Relaxed structures: amorphous SiO2/HfO2 with an oxide layer of 50% Al and 50% Ti

Each slab has the added oxide between SiO2 below and HfO2 above. Learned potentials melted, quenched and relaxed it. DFT then relaxed only its middle, for up to 12 steps.

A slab (Al4Hf24O110Si24Ti4), relaxed in r2SCAN:
166
Lattice="10.5 0 0 0 10.5 0 0 0 29" pbc="T T F"
O 9.739 0.756 5.343
O 1.187 9.284 5.473
O 9.006 8.667 5.671
O 8.738 3.546 5.77
O 8.251 6.157 5.754
Si 10.173 9.781 5.929
O 2.245 6.961 6.13
O 3.973 8.956 6.072
O 6.047 0.08 6.188
Si 9.345 2.083 6.253
O 5.645 2.652 6.279
O 3.972 4.904 6.279
O 6.487 8.022 6.341
Si 2.411 8.58 6.344
Si 8.047 7.609 6.468
Si 8.325 4.835 6.691
Si 5.438 9.182 6.747
O 3.032 2.526 6.797
O 0.265 2.458 6.92
Si 4.377 3.445 6.911
Si 6.451 1.424 6.991
O 8.058 1.578 7.114
Si 2.793 5.747 7.058
O 1.712 4.614 7.53
O 6.914 4.845 7.538
O 10.213 9.863 7.55
Si 1.647 2.975 7.552
O 9.506 5.06 7.804
O 2.159 9.079 7.88
O 8.411 7.379 8.077
O 3.34 6.514 8.37
O 5.422 9.258 8.39
O 5.941 1.275 8.524
O 4.755 3.789 8.471
O 0.404 7.352 8.473
Si 0.667 8.96 8.494
Si 9.608 6.411 8.702
Si 6.05 4.673 8.919
O 1.731 2.239 8.981
Si 5.679 10.477 9.477
O 5.583 6.049 9.591
O 7.224 3.948 9.847
Si 4.026 6.487 9.85
O 0.672 9.448 9.987
O 9.812 2.991 10.082
O 9.403 5.654 10.136
O 7.021 9.922 10.164
Si 0.869 2.505 10.357
Si 8.707 4.109 10.483
O 4.647 0.499 10.662
O 3.343 5.367 10.78
O 3.942 7.835 10.765
O 8.738 7.919 11
O 1.582 3.651 11.217
O 0.964 1.19 11.261
O 4.251 2.978 11.332
Si 8.057 9.373 11.252
Si 0.296 10.225 11.339
O 9.202 0.001 11.352
Si 3.073 4.076 11.687
Si 4.63 1.5 12.004
O 8.567 4.505 12.03
Ti 9.027 6.387 12.039
Si 4.175 7.722 12.405
O 5.329 6.587 12.545
O 0.77 9.363 12.574
O 7.312 9.182 12.653
O 5.986 0.928 12.811
O 4.703 9.13 13.043
O 10.393 6.297 13.171
O 2.863 7.283 13.234
O 3.698 1.695 13.334
O 2.824 4.467 13.296
Si 6.096 9.892 13.401
O 7.865 6.535 13.461
O 5.399 4.026 13.604
Ti 6.148 5.639 13.862
Hf 1.711 6.089 14.284
Al 0.581 9.404 14.263
Hf 3.934 3.193 14.657
Ti 8.984 5.754 14.835
O 9.453 9.862 14.77
O 7.7 4.508 15.042
O 6.501 9.66 14.981
O 1.838 10.34 14.981
O 1.787 2.634 15.132
O 0.026 4.762 15.175
O 0.774 7.844 15.171
O 5.57 6.639 15.252
Si 2.155 1.141 15.781
O 3.745 1.411 16.008
O 8.887 2.168 15.989
O 2.513 5.636 16.007
Hf 8.306 0.154 16.089
Al 7.151 3.067 16.078
O 5.394 3.705 16.131
O 8.771 6.996 16.136
O 6.527 1.361 16.277
Hf 0.167 3.1 16.322
Hf 5.944 8.183 16.486
Ti 10.204 8.073 16.708
Al 5.024 0.853 17.104
O 1.181 1.314 17.088
O 4.659 9.536 17.341
O 7.482 9.21 17.381
O 9.984 9.854 17.367
O 7.45 3.882 17.658
Hf 5.65 4.917 17.839
O 0.65 4.163 17.861
O 5.996 6.867 17.936
O 0.59 7.134 17.852
O 3.726 4.369 18.039
Hf 2.106 5.729 18.027
O 4.554 1.561 18.61
O 3.294 7.182 18.718
O 7.407 1.154 18.847
Hf 0.499 0.486 18.976
O 9.809 2.133 19.013
Hf 3.854 8.916 19.299
Hf 7.545 9.812 19.303
Hf 7.877 3.056 19.436
O 1.789 2.101 19.538
Hf 3.578 2.964 19.487
Al 0.464 3.497 19.622
O 5.846 4.159 19.707
O 2.191 9.904 19.67
O 9.317 4.384 19.921
O 2.02 4.627 19.885
O 5.662 9.641 19.905
O 9.417 10.004 19.908
O 0.459 3.305 21.506
O 3.984 3.306 21.509
O 7.472 3.303 21.512
O 0.474 8.556 21.504
O 3.994 8.557 21.502
O 7.484 8.555 21.507
O 0.475 0.584 21.697
O 3.979 0.585 21.695
O 7.478 0.585 21.704
O 0.476 5.831 21.704
O 3.982 5.832 21.705
O 7.478 5.834 21.71
Hf 2.226 4.725 21.989
Hf 5.729 4.72 21.998
Hf 9.224 4.719 21.995
Hf 2.228 9.974 21.982
Hf 5.73 9.97 21.985
Hf 9.226 9.97 21.988
Hf 0.471 2.057 23.089
Hf 3.976 2.055 23.09
Hf 7.474 2.057 23.097
Hf 0.48 7.308 23.09
Hf 3.985 7.31 23.089
Hf 7.482 7.31 23.096
O 2.225 0.915 23.507
O 5.721 0.91 23.513
O 9.226 0.91 23.515
O 2.218 3.355 23.456
O 5.723 3.353 23.474
O 9.217 3.353 23.473
O 2.231 6.169 23.513
O 5.729 6.165 23.521
O 9.233 6.163 23.519
O 2.235 8.608 23.453
O 5.735 8.607 23.465
O 9.23 8.606 23.467

A slab (Al4Hf24O110Si24Ti4), relaxed in r2SCAN:
166
Lattice="10.5 0 0 0 10.5 0 0 0 28" pbc="T T F"
O 8.508 2.124 5.093
O 2.84 7.321 5.143
O 8 7.351 5.104
O 0.157 7.94 5.06
O 0.565 1.267 5.247
O 5.884 2.443 5.332
O 5.411 6.386 5.308
O 2.162 9.77 5.257
O 3.276 1.653 5.464
O 7.429 4.682 5.461
O 9.048 9.944 5.459
Si 1.643 8.293 5.64
Si 9.534 1 5.726
Si 9.2 8.319 5.71
Si 7.337 3.072 5.766
Si 6.974 6.236 5.779
Si 1.981 0.748 5.873
Si 3.934 6.487 6.002
O 3.195 5.057 6.227
Si 4.66 1.943 6.282
O 4.979 0.571 7.098
O 1.437 8.235 7.237
O 9.583 1.3 7.329
O 9.196 7.953 7.313
O 7.467 2.858 7.374
O 4.41 3.12 7.371
O 7.012 6.582 7.381
O 4.149 7.168 7.444
O 1.915 0.639 7.518
Si 3.121 4.091 7.515
O 1.792 3.168 7.647
O 7.395 0.229 7.944
Si 8.22 1.629 8.133
Si 8.152 7.243 8.341
Si 5.835 0.018 8.351
O 5.376 9.034 8.37
Si 1.863 1.843 8.61
Si 4.202 8.051 8.78
Si 1.307 8.245 8.867
O 3.507 4.727 8.994
O 9.031 6.166 9.156
O 1.07 6.703 9.348
O 2.81 8.715 9.267
O 7.262 7.827 9.54
O 3.108 1.587 9.59
O 0.61 1.777 9.597
O 8.585 2.217 9.582
O 5.636 0.812 9.709
O 0.034 4.262 9.723
O 0.224 9.139 9.767
O 6.032 5.264 9.929
Si 10.357 5.833 9.992
Si 10 2.804 10.136
O 4.765 7.428 10.149
Si 4.559 4.568 10.268
Si 6.252 6.814 10.359
Si 4.423 1.515 10.512
O 4.88 3.037 10.719
Si 10.302 9.293 11.366
O 3.959 5.254 11.558
O 10.248 6.138 11.596
O 9.84 2.829 11.726
O 8.836 8.697 11.733
O 4.303 0.595 11.849
O 6.777 6.977 11.87
O 10.329 0.295 11.981
O 0.909 8.409 12.184
O 6.412 9.568 12.36
Si 7.46 8.312 12.52
Al 4.625 9.442 12.521
Si 9.572 1.56 12.691
Si 0.582 6.904 12.778
O 3.966 7.914 12.817
O 8.002 1.363 12.931
Al 3.605 6.226 12.894
O 1.864 6.028 13.194
Hf 6.216 0.953 13.701
O 2.551 2.968 13.996
O 10.304 2.1 14.07
O 5.39 2.664 14.128
O 7.593 7.944 14.074
O 10.441 7.231 14.236
O 4.695 10.085 14.207
O 3.908 5.331 14.482
O 1.913 10.265 14.532
O 8.34 4.919 14.737
Ti 1.708 1.582 14.871
O 9.536 9.754 14.918
Ti 3.984 3.427 15
Ti 9.574 3.704 15.103
Ti 0.564 8.859 15.062
Al 3.42 9.317 15.132
O 2.404 7.862 15.154
O 7.093 0.672 15.462
O 0.476 4.649 15.512
Hf 2.156 5.845 15.512
Hf 7.643 6.649 15.613
O 3.409 1.67 15.905
Al 8.143 9.792 15.971
O 0.781 1.671 16.4
O 2.956 4.192 16.571
O 9.249 7.099 16.64
O 6.964 8.611 16.554
O 8.861 3.005 16.697
O 6.293 5.883 16.827
O 3.819 9.453 16.844
O 0.796 9.2 16.856
O 5.799 3.065 17.039
Hf 7.217 1.705 17.3
O 8.767 0.178 17.447
O 2.366 6.525 17.44
Hf 3.852 1.041 17.724
Hf 0.286 0.528 17.856
O 5.807 0.356 18.098
Hf 2.435 8.46 18.21
Hf 6.144 4.601 18.34
O 2.202 0.118 18.43
Hf 6.032 8.823 18.357
Hf 2.663 4.623 18.533
Hf 9.466 6.846 18.541
Hf 9.524 3.714 18.555
O 0.383 5.15 18.564
O 8.156 5.227 18.632
O 3.747 2.628 18.883
O 4.4 5.303 18.89
O 0.402 2.263 18.968
O 7.686 2.654 19.001
O 7.693 7.874 19.024
O 4.285 8.049 18.981
O 0.637 7.881 19.055
O 2.435 3.895 20.657
O 5.932 3.902 20.654
O 9.433 3.896 20.652
O 2.436 9.143 20.656
O 9.43 9.147 20.653
O 5.933 9.151 20.652
O 2.433 1.366 20.849
O 5.932 1.374 20.847
O 9.434 1.369 20.849
O 2.433 6.616 20.85
O 9.433 6.619 20.843
O 5.933 6.624 20.853
Hf 0.684 2.483 21.138
Hf 4.182 2.487 21.138
Hf 7.683 2.487 21.135
Hf 0.683 7.732 21.135
Hf 4.181 7.735 21.14
Hf 7.683 7.737 21.136
Hf 2.432 5.147 22.242
Hf 9.432 5.149 22.235
Hf 5.932 5.15 22.241
Hf 2.432 10.397 22.24
Hf 5.932 10.401 22.237
Hf 9.431 10.398 22.238
O 0.682 3.853 22.609
O 4.184 3.854 22.613
O 7.683 3.855 22.609
O 0.681 9.103 22.607
O 4.184 9.104 22.613
O 7.683 9.105 22.611
O 0.682 1.044 22.667
O 4.182 1.046 22.664
O 7.681 1.048 22.662
O 0.68 6.295 22.664
O 4.18 6.296 22.668
O 7.686 6.297 22.663

A slab (Al4Hf24O110Si24Ti4), relaxed in r2SCAN:
166
Lattice="10.5 0 0 0 10.5 0 0 0 29" pbc="T T F"
O 2.934 7.616 5.267
O 2.021 5.082 5.42
O 2.283 10.496 5.635
O 10.009 3.853 5.786
O 4.697 5.555 5.825
O 1.854 2.555 6.04
O 7.084 4.106 6.041
Si 3.159 6.142 5.951
Si 2.674 8.983 6.149
Si 1.091 3.98 6.219
O 6.705 0.15 6.399
Si 2.622 1.268 6.619
O 4.266 1.364 6.607
Si 8.585 3.684 6.632
O 9.384 10.019 6.596
Si 6.032 5.204 6.715
O 4.204 9.258 6.726
Si 5.177 0.056 7.006
O 8.49 2.088 6.976
O 6.965 6.523 6.968
O 1.292 8.655 6.98
Si 8.154 0.487 7.127
O 9.471 7.399 7.199
Si 10.236 8.835 7.392
O 2.877 6.383 7.538
O 1.141 4.42 7.785
O 8.774 4.814 7.813
Si 8.352 6.4 7.831
O 2.164 1.002 8.179
O 5.543 4.683 8.189
Si 2.068 5.465 8.601
O 5.476 10.496 8.569
O 8.065 0.122 8.705
O 10.206 9.215 8.972
O 3.204 4.682 9.409
O 8.287 6.68 9.401
O 1.082 6.345 9.473
Si 4.758 5.024 9.621
Si 2.302 1.353 9.739
Si 9.048 10.005 9.828
O 1.562 2.767 9.975
O 3.881 1.276 10.146
Si 4.867 10.482 10.06
O 4.791 6.559 10.219
O 4.099 9.077 10.361
O 1.621 0.252 10.716
O 8.354 8.861 10.718
Si 8.719 7.309 10.812
O 5.128 4.064 10.902
O 9.377 0.591 10.99
Si 1.13 6.364 11.089
Si 3.997 7.668 11.14
O 6.018 0.09 11.184
O 9.754 3.422 11.172
Si 0.842 3.315 11.336
O 10.199 7.04 11.438
O 2.445 7.253 11.437
O 1.31 4.859 11.661
O 7.663 6.709 11.834
O 7.09 2.219 12.228
Si 1.619 0.575 12.321
O 1.446 2.214 12.421
Al 8.617 3.059 12.418
Si 6.624 0.718 12.532
Si 4.865 4.226 12.495
Si 9.43 0.488 12.65
O 4.616 7.802 12.674
O 5.915 5.38 12.991
O 0.342 10.266 12.98
O 2.934 10.484 13.007
O 7.969 10.334 13.142
O 3.585 5.019 13.193
Si 7.409 5.902 13.155
O 8.408 4.598 13.311
O 9.45 1.9 13.366
O 4.872 2.975 13.496
O 5.692 0.305 13.82
Al 4.263 6.485 13.953
Hf 4.085 9.411 14.177
O 7.688 6.667 14.517
O 3.016 7.61 14.634
O 0.057 6.455 14.835
Ti 3.884 3.636 14.974
Ti 9.312 5.215 14.993
O 2.611 2.424 15.083
O 10.416 3.837 15.281
O 5.689 8.642 15.266
O 5.122 5.987 15.419
Hf 7.061 10.26 15.437
O 2.668 4.936 15.8
Hf 1.659 6.862 15.948
O 3.267 10.051 15.897
O 8.443 1.084 15.952
Ti 1.289 3.045 16.207
Hf 6.572 7.02 16.333
O 8.073 8.755 16.35
O 0.747 8.775 16.38
O 0.736 1.323 16.503
O 8.274 5.26 16.512
O 4.824 3.3 16.567
Al 1.619 10.302 16.55
O 5.705 0.619 16.712
Ti 9.108 1.64 17.515
O 2.863 6.762 17.631
O 0.209 6.56 17.661
Hf 9.614 8.486 17.716
Al 5.736 2.142 17.829
O 2.209 3.508 17.801
Hf 4.005 4.905 17.798
Hf 4.341 9.91 17.767
O 10.088 3.375 17.897
O 5.615 8.445 17.938
O 5.752 5.972 18.002
O 7.511 2.126 18.154
O 2.31 10.247 18.182
O 9.769 10.48 18.208
Hf 9.18 5.199 18.345
O 8.18 7.066 18.375
O 5.196 3.466 18.989
O 5.078 0.73 19.14
Hf 1.773 6.977 19.349
O 0.462 8.555 19.368
Hf 1.141 3.396 19.501
Hf 6.448 7.362 19.501
O 2.904 5.14 19.648
Hf 0.916 0.096 19.672
O 7.523 9.244 19.741
O 3.369 8.29 19.826
O 2.34 1.75 19.88
O 8.008 4.631 19.9
O 0.108 5.217 19.91
O 10.253 1.816 20.01
Hf 6.252 3.857 20.654
O 5.407 5.821 20.725
Hf 6.318 10.48 20.699
O 7.092 2.016 21.006
O 7.781 6.983 21.116
O 5.732 8.463 21.321
O 2.205 10.271 21.32
O 1.84 3.627 21.445
O 10.216 10.246 21.443
O 2.059 6.887 21.46
Hf 3.416 1.635 21.582
Hf 9.022 1.492 21.734
O 4.465 3.453 21.734
Hf 9.055 5.315 21.699
O 10.102 7.105 21.697
Hf 3.359 5.247 21.759
Hf 3.647 8.671 21.768
O 9.711 3.41 21.939
O 4.643 0.095 22.006
Hf 8.718 8.614 22.105
O 7.715 10.408 22.102
O 7.146 4.827 22.479
Hf 6.273 6.691 22.558
O 4.277 6.838 22.82
Hf 1.023 10.344 23.032
Hf 0.847 3.459 23.139
O 2.236 1.676 23.245
Hf 0.962 6.997 23.158
O 10.231 1.494 23.426
O 2.316 8.723 23.398
O 2.228 5.102 23.468
O 10.252 5.285 23.479
O 7.548 7.818 23.51
O 10.289 8.755 23.583

A slab (Al4Hf24O110Si24Ti4), relaxed in r2SCAN:
166
Lattice="10.5 0 0 0 10.5 0 0 0 29" pbc="T T F"
O 0.076 7.246 5.283
O 2.615 6.814 5.459
O 7.717 6.801 5.813
O 3.907 4.44 5.864
O 1.752 9.341 5.925
O 5.443 2.107 5.95
O 6.523 4.466 6.001
Si 1.427 7.761 6.035
O 3.986 0.092 6.109
O 5.176 6.732 6.102
Si 9.23 7.217 6.213
Si 3.738 6.014 6.292
O 6.92 10.473 6.295
Si 5.208 3.607 6.427
O 9.103 8.836 6.398
Si 5.449 0.635 6.629
Si 6.545 5.991 6.569
Si 2.524 10.424 6.857
O 1.488 1.186 7.083
Si 8.323 10.082 7.066
O 9.348 0.839 7.268
O 10.342 3.313 7.297
O 9.539 5.99 7.257
O 1.266 7.563 7.652
Si 0.108 1.765 7.777
O 3.376 6.123 7.877
O 5.057 3.62 8.043
Si 10.142 4.735 8.077
O 5.37 0.556 8.249
O 6.45 5.825 8.219
O 2.964 9.984 8.376
O 7.96 9.428 8.492
Si 2.001 6.512 8.648
O 1.083 5.178 8.688
Si 5.653 4.68 9.107
Si 4.172 0.146 9.254
O 0.131 1.736 9.368
O 9.419 4.525 9.529
O 3.809 1.524 10.009
O 4.13 4.668 10.02
Si 8.338 9.015 10.007
O 2.335 6.983 10.153
O 7.829 2.079 10.293
O 6.683 4.393 10.312
O 9.069 7.614 10.41
O 4.544 9.655 10.449
Al 9.358 1.337 10.456
O 9.345 10.126 10.597
O 6.947 8.913 10.732
O 1.31 4.009 10.809
Si 10.306 4.6 10.906
O 4.844 7.198 10.999
Si 2.929 4.269 11.066
Si 7.498 3.335 11.201
Si 5.506 8.679 11.339
Si 3.295 7.023 11.49
Si 3.519 1.467 11.61
O 0.053 5.985 11.638
O 0.626 8.597 11.724
O 2.29 0.458 11.786
Si 9.981 7.483 11.767
O 9.05 3.86 11.855
O 3.18 2.989 11.957
O 9.959 1.484 12.123
Ti 0.613 10.385 12.128
O 3.091 5.492 12.205
O 4.785 1.246 12.595
O 6.777 2.997 12.592
O 3.039 8.021 12.692
O 5.62 8.884 12.9
Al 9.65 2.746 13.297
O 9.314 7.56 13.25
Si 5.518 2.403 13.49
O 0.651 3.473 13.737
Al 4.438 8.087 13.879
O 0.698 10.391 13.853
O 4.632 3.61 14.026
Al 3.774 5.113 14.08
O 4.705 6.48 14.391
O 6.211 1.604 14.733
Si 9.981 7.228 14.717
Ti 1.969 9.34 14.83
O 8.872 2.524 14.865
O 10.137 5.61 14.858
O 0.976 7.798 14.928
Si 0.82 4.494 14.956
O 3.734 9.21 14.982
O 2.337 5.034 15.165
O 8.996 7.831 15.85
Ti 7.146 2.148 16.148
O 1.732 10.319 16.249
O 8.95 0.426 16.344
Ti 9.978 1.932 16.406
O 0.598 3.731 16.412
O 6.219 3.565 16.677
Hf 8.856 9.15 17.249
O 8.724 2.778 17.488
O 6.693 1.01 17.644
O 6.895 8.649 17.673
O 0.532 1.297 17.81
Hf 1.908 4.952 17.849
O 3.728 6.054 17.776
O 0.146 6.146 17.853
O 3.667 8.82 17.924
O 0.265 8.963 17.943
O 3.792 0.803 17.994
Hf 5.319 4.74 18.117
O 7.263 5.652 18.096
Hf 5.359 9.888 18.24
Hf 1.993 10.107 18.183
O 3.362 3.616 18.33
Hf 9.169 4.763 18.404
O 0.578 3.875 18.984
O 8.823 8.384 19.259
Hf 7.301 1.962 19.429
O 5.653 3.223 19.406
Hf 7.121 7.303 19.38
Hf 3.646 7.384 19.403
Hf 0.224 7.504 19.416
Hf 3.872 2.06 19.462
Hf 10.498 2.083 19.559
O 1.983 6.015 19.75
O 5.442 8.497 19.731
O 1.958 8.6 19.736
O 8.736 3.364 19.839
O 5.361 5.956 19.85
O 5.523 0.7 19.923
O 8.919 0.762 19.871
O 1.942 1.039 19.891
O 9.038 6.02 19.955
O 0.201 1.91 21.576
O 3.692 1.91 21.575
O 7.198 1.906 21.573
O 0.204 7.158 21.556
O 3.688 7.158 21.558
O 7.198 7.152 21.554
O 0.2 4.628 21.768
O 3.7 4.629 21.768
O 7.199 4.623 21.759
O 0.202 9.882 21.758
O 3.698 9.883 21.758
O 7.2 9.878 21.752
Hf 1.949 5.745 22.047
Hf 5.45 5.74 22.042
Hf 8.95 5.739 22.042
Hf 1.95 0.501 22.056
Hf 5.45 0.496 22.051
Hf 8.951 0.495 22.051
Hf 0.202 8.405 23.143
Hf 3.698 8.407 23.144
Hf 7.2 8.404 23.138
Hf 0.199 3.159 23.163
Hf 3.699 3.159 23.162
Hf 7.199 3.156 23.159
O 1.949 1.863 23.538
O 5.45 1.86 23.528
O 8.949 1.858 23.531
O 1.948 7.113 23.522
O 5.448 7.111 23.509
O 8.951 7.108 23.51
O 1.949 4.308 23.581
O 5.453 4.305 23.581
O 8.946 4.304 23.58
O 8.948 9.549 23.568
O 1.95 9.555 23.575
O 5.452 9.551 23.57

A slab (Al4Hf24O110Si24Ti4), relaxed in r2SCAN:
166
Lattice="10.5 0 0 0 10.5 0 0 0 29" pbc="T T F"
O 3.287 2.171 5.441
O 3.533 9.895 5.385
O 1.272 0.677 5.473
O 3.229 7.18 5.734
O 9.991 2.781 5.827
Si 2.821 0.724 5.988
O 2.45 4.68 5.951
O 5.011 3.895 6.128
O 9.232 0.253 6.177
Si 0.002 1.269 6.234
O 7.404 2.807 6.284
Si 3.462 3.5 6.347
Si 3.416 8.642 6.415
Si 2.376 6.126 6.645
Si 8.826 3.444 6.755
O 0.836 6.633 6.807
O 8.62 5.064 6.854
Si 6.089 3.212 7.132
O 1.993 8.897 7.211
O 4.726 8.61 7.348
O 7.237 9.408 7.302
O 6.768 6.92 7.548
Si 8.752 9.887 7.476
O 3.221 0.674 7.594
O 9.786 8.64 7.649
Si 0.744 7.982 7.738
O 0.48 1.343 7.794
O 3.233 3.182 7.947
O 5.498 1.942 7.954
Si 7.53 5.58 7.97
Si 6.188 8.374 7.966
O 6.457 4.384 8.183
O 3.021 6.167 8.16
O 9.069 2.975 8.297
Si 3.953 1.817 8.496
O 8.807 0.345 8.795
Si 9.789 1.639 8.854
O 8.385 6.03 9.302
O 1.053 7.453 9.264
Si 2.494 6.765 9.571
O 6.04 8.41 9.584
O 3.777 1.476 10.041
O 3.44 7.986 10.073
O 10.172 1.954 10.402
O 2.686 5.494 10.579
Si 4.945 7.886 10.658
Si 8.771 5.754 10.844
O 8.793 4.144 10.939
O 4.746 3.604 11.027
O 5.113 6.3 11.031
Si 4.662 2 11.303
Si 4.085 5.071 11.318
O 6.032 1.09 11.351
O 10.113 6.418 11.529
Si 9.582 2.915 11.584
O 7.615 6.334 11.82
O 5.053 8.893 11.941
O 8.52 2.111 12.522
O 0.252 3.556 12.495
O 4.134 1.35 12.725
Ti 5.435 10.46 12.709
O 3.741 4.923 12.879
Si 10.151 7.089 13.043
O 9.345 8.48 13.109
O 7.323 10.32 13.289
Si 7.512 6.089 13.418
O 1.136 7.256 13.632
O 6.74 4.708 13.659
Si 8.039 1.244 13.766
O 1.6 2.145 14.039
O 9.125 6.062 13.996
Al 7.937 8.79 14.045
Si 0.678 3.464 14.053
O 6.829 7.421 14.061
O 2.33 10.079 14.158
Ti 3.186 5.498 14.436
O 3.571 7.33 14.448
O 9.322 0.789 14.625
O 1.555 4.703 14.643
O 6.794 1.881 14.693
Al 1.976 8.436 14.714
O 5.253 9.764 14.806
Si 2.207 0.969 14.926
O 9.869 3.494 15.005
Hf 6.166 3.916 15.37
O 4.402 4.771 15.54
Al 4.689 8.193 15.524
O 3.556 1.538 15.726
O 0.497 8.8 15.72
O 8.284 9.122 15.753
Ti 10.027 10.21 15.936
Hf 5.384 0.766 16.123
O 7.456 4.971 16.231
O 1.216 0.865 16.267
O 3.083 8.666 16.331
Hf 9.411 4.853 16.354
O 5.795 7.662 16.815
O 6.013 2.56 17.112
Hf 7.542 8.323 17.473
O 9.327 0.179 17.644
O 0.577 4.831 17.559
O 8.891 6.824 17.564
O 6.745 10.453 17.55
O 4.238 0.107 17.679
O 8.979 3.271 17.66
Hf 2.569 1.427 17.919
O 3.164 3.435 18.025
O 3.387 6.528 17.965
Hf 7.813 1.691 18.134
Ti 2.619 8.41 18.08
O 1.104 7.576 18.36
Al 2.377 5.073 18.503
O 1.737 10.067 18.617
O 6.048 5.013 18.85
O 0.931 1.882 19.011
Hf 5.053 6.681 19.148
Hf 4.956 3.369 19.19
O 6.386 8.437 19.235
Hf 10.345 3.609 19.267
Hf 10.097 6.718 19.251
Hf 5.345 10.286 19.325
Hf 10.425 10.482 19.334
O 6.332 1.669 19.508
O 3.831 8.621 19.605
O 9.313 8.657 19.642
O 3.764 1.5 19.7
O 9.024 1.582 19.767
O 3.766 5.039 19.823
O 1.138 5.116 19.811
O 8.991 5.061 19.789
O 4.947 3.34 21.374
O 10.2 3.334 21.391
O 4.948 6.841 21.37
O 10.199 6.837 21.391
O 4.946 10.343 21.374
O 10.198 10.333 21.388
O 2.422 3.34 21.572
O 7.673 3.343 21.579
O 2.419 6.84 21.568
O 7.675 6.844 21.58
O 2.419 10.337 21.569
O 7.671 10.346 21.581
Hf 3.539 1.589 21.855
Hf 8.79 1.593 21.875
Hf 3.538 5.092 21.855
Hf 8.79 5.093 21.875
Hf 3.538 8.589 21.853
Hf 8.79 8.595 21.873
Hf 0.959 3.336 22.97
Hf 6.2 3.344 22.962
Hf 0.958 6.837 22.97
Hf 6.2 6.844 22.959
Hf 0.957 10.335 22.968
Hf 6.198 10.345 22.963
O 4.908 1.596 23.331
O 10.167 1.586 23.343
O 4.907 5.097 23.329
O 10.162 5.085 23.348
O 4.907 8.594 23.327
O 10.162 8.593 23.347
O 2.109 1.586 23.387
O 7.35 1.596 23.397
O 2.105 5.091 23.387
O 7.347 5.094 23.392
O 2.106 8.584 23.387
O 7.347 8.596 23.393
